Relaxed structures: Fm-3m YH2(111) on Fm-3m TaN(100)

5 cells of YH2(111) on 6 of TaN(100), with [1-21] along [011]; the film is strained by +1.4% and −2.4% in the plane and +0.2% along its normal. The learned potential PET-MAD placed the film on the substrate, for up to three pairs of terminations. DFT then relaxed up to 6 Å on each side of the interface, with the rest of the substrate held and the rest of the film rigid, and the same atoms of each slab alone.

The strained slab of Fm-3m YH2(111) alone (40 H and 20 Y atoms), relaxed in r2SCAN+rVV10:
60
Lattice="-6.2063 0 0 -3.1032 -9.3095 0 0 0 24" pbc="T T F"
H -2.885 -8.444 6.635
H -5.988 -6.582 6.635
H -2.885 -4.721 6.635
H -5.988 -2.859 6.635
H -2.885 -0.997 6.635
Y -4.97 -8.444 7.587
Y -8.073 -6.583 7.587
Y -4.97 -4.721 7.587
Y -1.867 -2.859 7.587
Y -4.97 -0.997 7.587
H -7.067 -8.445 8.217
H -3.964 -6.583 8.217
H -7.067 -4.721 8.217
H -3.964 -2.859 8.217
H -0.861 -0.997 8.217
H -4.99 -8.447 9.746
H -8.093 -6.585 9.747
H -4.99 -4.723 9.747
H -1.887 -2.861 9.747
H -4.99 -0.999 9.747
Y -7.086 -8.446 10.495
Y -3.982 -6.584 10.495
Y -7.086 -4.722 10.495
Y -3.982 -2.861 10.495
Y -0.879 -0.999 10.495
H -2.97 -8.446 11.272
H -6.074 -6.584 11.272
H -2.97 -4.722 11.272
H -6.074 -2.86 11.272
H -2.97 -0.998 11.272
H -7.1 -8.445 12.74
H -3.997 -6.583 12.74
H -7.1 -4.721 12.74
H -3.997 -2.859 12.74
H -0.893 -0.997 12.74
Y -2.985 -8.447 13.492
Y -6.088 -6.585 13.492
Y -2.985 -4.723 13.492
Y -6.088 -2.861 13.492
Y -2.985 -0.999 13.492
H -5.073 -8.443 14.268
H -8.176 -6.581 14.268
H -5.073 -4.719 14.268
H -1.97 -2.857 14.268
H -5.073 -0.995 14.268
H -2.997 -8.441 15.78
H -6.1 -6.579 15.78
H -2.997 -4.717 15.78
H -6.1 -2.855 15.78
H -2.997 -0.993 15.78
Y -5.084 -8.444 16.464
Y -8.187 -6.582 16.464
Y -5.084 -4.72 16.464
Y -1.981 -2.858 16.464
Y -5.084 -0.996 16.464
H -7.163 -8.436 17.401
H -4.06 -6.574 17.401
H -7.163 -4.712 17.401
H -4.06 -2.85 17.401
H -0.957 -0.988 17.401
